Relaxed crystal structures

CsCu3TiSe4 (P21/m), relaxed in HSEsol:
{"group": "P2_1/m", "cell": {"a": 5.726, "b": 7.742, "c": 10.251, "beta": 106.23}, "sites": [["Cs", "2e", 0.199, 0.25, 0.3775], ["Cu", "2e", 0.6525, 0.25, 0.8033], ["Cu", "4f", 0.2778, 0.5077, 0.0029], ["Ti", "2e", 0.1474, 0.25, 0.7952], ["Se", "2e", 0.0236, 0.25, 0.0038], ["Se", "2e", 0.8095, 0.25, 0.608], ["Se", "4f", 0.3847, 0.5028, 0.7895]]}

CsNa3TiSe4 (P-43m), relaxed in HSEsol:
{"group": "P-43m", "cell": {"a": 6.936}, "sites": [["Ti", "1a", 0, 0, 0], ["Cs", "1b", 0.5, 0.5, 0.5], ["Na", "3d", 0.5, 0, 0], ["Se", "4e", 0.198, 0.198, 0.198]]}

CsNa3TiS4 (P-43m), relaxed in HSEsol:
{"group": "P-43m", "cell": {"a": 6.678}, "sites": [["Ti", "1a", 0, 0, 0], ["Cs", "1b", 0.5, 0.5, 0.5], ["Na", "3d", 0.5, 0, 0], ["S", "4e", 0.1948, 0.1948, 0.1948]]}

RbNa3TiS4 (P-43m), relaxed in HSEsol:
{"group": "P-43m", "cell": {"a": 6.626}, "sites": [["Ti", "1a", 0, 0, 0], ["Rb", "1b", 0.5, 0.5, 0.5], ["Na", "3d", 0.5, 0, 0], ["S", "4e", 0.1966, 0.1966, 0.1966]]}

RbLi3TiS4 (P-43m), relaxed in HSEsol:
{"group": "P-43m", "cell": {"a": 6.148}, "sites": [["Ti", "1a", 0, 0, 0], ["Rb", "1b", 0.5, 0.5, 0.5], ["Li", "3d", 0.5, 0, 0], ["S", "4e", 0.2085, 0.2085, 0.2085]]}

CsLi3TiS4 (P-43m), relaxed in HSEsol:
{"group": "P-43m", "cell": {"a": 6.264}, "sites": [["Ti", "1a", 0, 0, 0], ["Cs", "1b", 0.5, 0.5, 0.5], ["Li", "3d", 0.5, 0, 0], ["S", "4e", 0.2045, 0.2045, 0.2045]]}

KLi3TiS4 (P-43m), relaxed in HSEsol:
{"group": "P-43m", "cell": {"a": 6.057}, "sites": [["Ti", "1a", 0, 0, 0], ["K", "1b", 0.5, 0.5, 0.5], ["Li", "3d", 0.5, 0, 0], ["S", "4e", 0.2118, 0.2118, 0.2118]]}

RbLi3TiS4 (P-1), relaxed in HSEsol:
{"group": "P-1", "cell": {"a": 7.199, "b": 9.212, "c": 12.205, "alpha": 83.81, "beta": 76.63, "gamma": 79.68}, "sites": [["Rb", "2i", 0.0059, 0.3797, 0.3802], ["Rb", "2i", 0.0189, 0.1319, 0.1273], ["Li", "2i", 0.1636, 0.4469, 0.9011], ["Li", "2i", 0.1841, 0.9448, 0.3978], ["Li", "2i", 0.1797, 0.1809, 0.6499], ["Li", "2i", 0.4479, 0.0434, 0.8779], ["Li", "2i", 0.4533, 0.553, 0.3806], ["Li", "2i", 0.4746, 0.3105, 0.1242], ["Ti", "2i", 0.1554, 0.703, 0.1501], ["Ti", "2i", 0.4431, 0.786, 0.636], ["S", "2i", 0.1518, 0.2006, 0.8511], ["S", "2i", 0.1705, 0.7064, 0.3316], ["S", "2i", 0.1792, 0.9351, 0.5968], ["S", "2i", 0.1835, 0.4731, 0.0958], ["S", "2i", 0.3415, 0.6051, 0.7598], ["S", "2i", 0.3523, 0.8423, 0.0306], ["S", "2i", 0.3721, 0.3348, 0.5115], ["S", "2i", 0.3792, 0.1097, 0.2746]]}

RbLi3TiS4 (P21/m), relaxed in HSEsol:
{"group": "P2_1/m", "cell": {"a": 5.82, "b": 7.532, "c": 10.546, "beta": 111.77}, "sites": [["Rb", "2e", 0.1405, 0.25, 0.3945], ["Li", "2e", 0.5958, 0.25, 0.7621], ["Li", "4f", 0.2659, 0.507, 0.0106], ["Ti", "2e", 0.1064, 0.25, 0.7788], ["S", "2e", -0.0104, 0.25, 0.9642], ["S", "2e", 0.7737, 0.25, 0.5923], ["S", "4f", 0.3434, 0.4896, 0.7972]]}

CsLi3TiS4 (R3m), relaxed in HSEsol:
{"group": "R3m", "cell": {"a": 9.214, "c": 9.587}, "sites": [["Cs", "3a", 0, 0, 0], ["Li", "9b", 0.1602, 0.8398, 0.4037], ["Ti", "3a", 0, 0, 0.5823], ["S", "3a", 0, 0, 0.3505], ["S", "9b", 0.1301, 0.8699, 0.6638]]}

RbLi3TiS4 (R3m), relaxed in HSEsol:
{"group": "R3m", "cell": {"a": 9.046, "c": 9.381}, "sites": [["Rb", "3a", 0, 0, 0], ["Li", "9b", 0.1597, 0.8403, 0.4043], ["Ti", "3a", 0, 0, 0.5851], ["S", "3a", 0, 0, 0.3479], ["S", "9b", 0.1327, 0.8673, 0.6682]]}

CsLi3TiS4 (P-1), relaxed in HSEsol:
{"group": "P-1", "cell": {"a": 7.281, "b": 9.321, "c": 12.389, "alpha": 83.24, "beta": 76.4, "gamma": 79.55}, "sites": [["Cs", "2i", 0.0041, 0.3809, 0.3832], ["Cs", "2i", 0.0254, 0.1341, 0.1281], ["Li", "2i", 0.1617, 0.4485, 0.8989], ["Li", "2i", 0.1969, 0.9409, 0.3981], ["Li", "2i", 0.1764, 0.1817, 0.6503], ["Li", "2i", 0.4452, 0.0471, 0.8764], ["Li", "2i", 0.4537, 0.5511, 0.3805], ["Li", "2i", 0.4752, 0.3116, 0.1252], ["Ti", "2i", 0.1597, 0.7038, 0.1483], ["Ti", "2i", 0.441, 0.7884, 0.6347], ["S", "2i", 0.1486, 0.2051, 0.8475], ["S", "2i", 0.1792, 0.7106, 0.3261], ["S", "2i", 0.1829, 0.9389, 0.5946], ["S", "2i", 0.1881, 0.4782, 0.0923], ["S", "2i", 0.3478, 0.6057, 0.7581], ["S", "2i", 0.3584, 0.8395, 0.0291], ["S", "2i", 0.3823, 0.3294, 0.5129], ["S", "2i", 0.3888, 0.1063, 0.2761]]}

CsLi3TiS4 (P21/m), relaxed in HSEsol:
{"group": "P2_1/m", "cell": {"a": 5.79, "b": 7.609, "c": 10.423, "beta": 108.41}, "sites": [["Cs", "2e", 0.1836, 0.25, 0.374], ["Li", "2e", 0.6237, 0.25, 0.7675], ["Li", "4f", 0.2643, 0.5098, 0.0085], ["Ti", "2e", 0.134, 0.25, 0.7827], ["S", "2e", -0.001, 0.25, 0.968], ["S", "2e", 0.8176, 0.25, 0.6001], ["S", "4f", 0.368, 0.4884, 0.7991]]}
